Relaxed crystal structures

SrPtO2 (Pmmm), relaxed in r2SCAN:
{"group": "Pmmm", "cell": {"a": 3.443, "b": 5.364, "c": 3.101}, "sites": [["Pt", "1a", 0, 0, 0], ["Sr", "1f", 0.5, 0.5, 0], ["O", "2n", 0, 0.252, 0.5]]}

RbAuO2 (Pmmm), relaxed in r2SCAN:
{"group": "Pmmm", "cell": {"a": 3.817, "b": 5.956, "c": 3.077}, "sites": [["Au", "1a", 0, 0, 0], ["Rb", "1f", 0.5, 0.5, 0], ["O", "2n", 0, 0.2197, 0.5]]}

KCuO2 (Pmmm), relaxed in r2SCAN:
{"group": "Pmmm", "cell": {"a": 3.614, "b": 5.628, "c": 2.76}, "sites": [["Cu", "1a", 0, 0, 0], ["K", "1f", 0.5, 0.5, 0], ["O", "2n", 0, 0.2145, 0.5]]}

KIrO2 (P63/mmc), relaxed in r2SCAN:
{"group": "P6_3/mmc", "cell": {"a": 3.273, "c": 11.099}, "sites": [["Ir", "2a", 0, 0, 0], ["K", "2d", "1/3", "2/3", 0.75], ["O", "4f", "1/3", "2/3", 0.0809]]}
